Relaxed structures: F-43m GaP(111)B on R3m InSe(0001)

4 cells of GaP(111)B on 4 of InSe(0001), with [01-1] along [1-210]; the film is strained by +4.7% and +4.7% in the plane and −1.8% along its normal. The learned potential PET-MAD placed the film on the substrate, for up to three pairs of terminations. DFT then relaxed up to 6 Å on each side of the interface, with the rest of the substrate held and the rest of the film rigid, and the same atoms of each slab alone.

The strained slab of F-43m GaP(111)B alone (32 Ga and 32 P atoms), relaxed in r2SCAN+rVV10:
64
Lattice="8.044 0 0 -4.022 6.9663 0 0 0 38.4" pbc="T T F"
P -0.012 2.296 7.2
P 4.086 2.291 7.204
P -1.981 5.715 7.203
Ga 0.505 0.227 8.135
Ga 3.569 0.228 8.137
Ga 2.038 2.882 8.135
Ga 6.059 3.434 8.139
P 2.033 3.472 10.423
P 0.058 6.899 10.424
P 4.013 6.902 10.422
P 6.055 3.436 10.485
Ga 2.035 1.113 11.152
Ga 6.056 1.133 11.157
Ga 0.006 4.587 11.157
Ga 4.059 4.589 11.157
P 2.029 1.115 13.521
P 6.051 1.115 13.521
P 0.018 4.599 13.521
P 4.04 4.599 13.521
Ga 0.019 2.276 14.248
Ga 4.041 2.276 14.248
Ga -1.992 5.759 14.248
Ga 2.03 5.759 14.248
P 0.018 2.276 16.603
P 4.04 2.276 16.603
P -1.993 5.76 16.603
P 2.029 5.76 16.603
Ga 2.03 3.437 17.33
Ga 6.052 3.437 17.33
Ga 0.019 6.92 17.33
Ga 4.041 6.92 17.33
P 2.029 3.438 19.685
P 6.051 3.438 19.685
P 0.018 6.921 19.685
P 4.04 6.921 19.685
Ga 2.03 1.115 20.412
Ga 6.052 1.115 20.412
Ga 0.019 4.598 20.412
Ga 4.041 4.598 20.412
P 2.029 1.115 22.767
P 6.051 1.115 22.767
P 0.018 4.599 22.767
P 4.04 4.599 22.767
Ga 0.019 2.276 23.494
Ga 4.041 2.276 23.494
Ga -1.992 5.759 23.494
Ga 2.03 5.759 23.494
P -1.993 5.757 25.838
P 0.051 2.297 25.859
P 4.008 2.29 25.859
P 2.021 5.715 25.866
Ga 6.053 3.42 26.485
Ga 0.033 6.928 26.486
Ga 4.018 6.926 26.472
Ga 2.031 3.433 26.852
P 6.056 3.417 28.828
P 0.043 6.928 28.837
P 4 6.938 28.823
Ga 6.035 1.13 29.017
P 2.042 3.421 29.359
Ga 2.02 0.84 29.79
Ga -0.203 4.732 29.802
Ga 4.299 4.737 29.811
P -1.981 5.788 31.238

The interface (32 Ga, 24 In, 32 P and 24 Se atoms), relaxed in r2SCAN+rVV10:
112
Lattice="8.044 0 0 -4.022 6.9663 0 0 0 60.48" pbc="T T F"
Se 0.005 0.006 6.669
Se 4.027 0.006 6.669
Se -2.006 3.489 6.669
Se 2.016 3.489 6.669
In 0.005 2.328 7.942
In 4.027 2.328 7.942
In -2.006 5.812 7.942
In 2.016 5.812 7.942
In 0 2.322 10.738
In 4.022 2.322 10.738
In -2.011 5.805 10.738
In 2.011 5.805 10.738
Se 0 0 12.008
Se 4.022 0 12.008
Se -2.011 3.483 12.008
Se 2.011 3.483 12.008
Se 0 2.322 15.113
Se 4.022 2.322 15.113
Se -2.011 5.805 15.113
Se 2.011 5.805 15.113
In 2.011 1.161 16.382
In 6.033 1.161 16.382
In 0 4.644 16.382
In 4.022 4.644 16.382
In 2.011 1.161 19.17
In 6.033 1.161 19.17
In 0 4.644 19.17
In 4.022 4.644 19.17
Se 0 2.322 20.441
Se 4.022 2.322 20.441
Se -2.011 5.805 20.441
Se 2.011 5.805 20.441
Se 2.011 1.161 23.545
Se 6.033 1.161 23.545
Se 0 4.644 23.545
Se 4.022 4.644 23.545
In 8.041 0 24.803
In 2.01 3.485 24.803
In 6.018 3.492 24.842
In 0.002 6.965 24.801
In 0.093 0.013 27.597
In 3.976 0.026 27.599
In 2.047 3.395 27.596
In -1.947 3.444 27.717
Se 3.984 4.665 28.947
Se 6.058 1.039 28.957
Se 2.029 1.15 28.999
Se 0.116 4.681 28.954
Ga 1.999 5.809 30.261
P 0.022 2.296 31.97
P 4.065 2.289 31.952
P -1.972 5.766 31.95
P 2.059 5.765 32.473
Ga -1.989 3.459 32.699
Ga 0.181 0.049 32.777
Ga 3.91 0.051 32.787
Ga 2.048 3.284 32.775
P -1.99 3.458 35.122
P 2.029 3.441 35.165
P 0.008 6.948 35.174
P -3.987 6.952 35.166
Ga 4.047 4.617 35.85
Ga 2.029 1.138 35.885
Ga 6.051 1.149 35.851
Ga 0.008 4.615 35.851
P 2.027 1.139 38.234
P 6.049 1.139 38.234
P 0.015 4.622 38.234
P 4.038 4.622 38.234
Ga 0.016 2.299 38.96
Ga 4.038 2.299 38.96
Ga -1.994 5.782 38.96
Ga 2.028 5.782 38.96
P 0.016 2.3 41.316
P 4.037 2.3 41.316
P -1.996 5.783 41.316
P 2.027 5.783 41.316
Ga -1.995 3.46 42.042
Ga 2.027 3.46 42.042
Ga -4.006 6.943 42.042
Ga 0.016 6.943 42.042
P -1.996 3.461 44.398
P 2.027 3.461 44.398
P -4.007 6.944 44.398
P 0.016 6.944 44.398
Ga 2.027 1.138 45.124
Ga 6.05 1.138 45.124
Ga 0.017 4.621 45.124
Ga 4.038 4.621 45.124
P 2.027 1.139 47.48
P 6.049 1.139 47.48
P 0.015 4.622 47.48
P 4.038 4.622 47.48
Ga 0.016 2.299 48.207
Ga 4.038 2.299 48.207
Ga -1.994 5.782 48.207
Ga 2.028 5.782 48.207
P 0.02 2.298 50.563
P 4.036 2.3 50.563
P -1.995 5.787 50.562
P 2.027 5.784 50.551
Ga -1.994 3.462 51.248
Ga 2.027 3.458 51.318
Ga -4.002 6.947 51.318
Ga 0.013 6.948 51.316
P 0.154 0.055 53.717
P 3.899 0.059 53.714
P 2.028 3.298 53.717
P -1.992 3.461 53.656
Ga 6.048 0.966 53.798
Ga 0.169 4.71 53.799
Ga 3.889 4.706 53.796

The strained slab of F-43m GaP(111)B alone (32 Ga and 32 P atoms), relaxed in r2SCAN+rVV10:
64
Lattice="8.044 0 0 -4.022 6.9663 0 0 0 35.84" pbc="T T F"
Ga 6.054 1.136 6.493
P -2.006 5.788 7.399
P -0.119 2.232 7.601
P 4.173 2.221 7.598
P 2.018 5.933 7.601
Ga 2.025 3.462 7.987
Ga -2 3.624 8.399
Ga -3.879 6.87 8.403
Ga -0.129 6.864 8.399
P 2.02 3.463 10.49
P 6.039 3.468 10.735
P 0.003 6.946 10.734
P 4.032 6.946 10.739
Ga 6.038 1.143 11.4
Ga 2.017 1.157 11.384
Ga 0.017 4.619 11.386
Ga 4.015 4.618 11.384
P 2.013 1.143 13.755
P 6.034 1.143 13.755
P 0.001 4.626 13.755
P 4.024 4.626 13.755
Ga 0.003 2.303 14.482
Ga 4.025 2.303 14.482
Ga -2.009 5.786 14.482
Ga 2.014 5.786 14.482
P 0.002 2.304 16.837
P 4.024 2.304 16.837
P -2.01 5.787 16.837
P 2.013 5.787 16.837
Ga 2.014 3.464 17.564
Ga 6.035 3.464 17.564
Ga 0.003 6.947 17.564
Ga 4.025 6.947 17.564
P 2.013 3.465 19.92
P 6.034 3.465 19.92
P 0.002 6.948 19.92
P 4.024 6.948 19.92
Ga 2.014 1.142 20.646
Ga 6.035 1.142 20.646
Ga 0.003 4.625 20.646
Ga 4.024 4.625 20.646
P 2.013 1.143 23.002
P 6.034 1.143 23.002
P 0.001 4.626 23.002
P 4.024 4.626 23.002
Ga 0.003 2.303 23.728
Ga 4.025 2.303 23.728
Ga -2.009 5.786 23.728
Ga 2.014 5.786 23.728
P 0.006 2.302 26.085
P 4.022 2.304 26.084
P -2.009 5.79 26.084
P 2.013 5.788 26.072
Ga 2.013 3.462 26.84
Ga 6.037 3.466 26.77
Ga -0.001 6.952 26.838
Ga 4.029 6.951 26.84
P 0.14 0.059 29.239
P 3.885 0.062 29.235
P 2.014 3.302 29.239
P 6.038 3.464 29.177
Ga 6.034 0.97 29.319
Ga 0.155 4.713 29.321
Ga 3.875 4.71 29.318
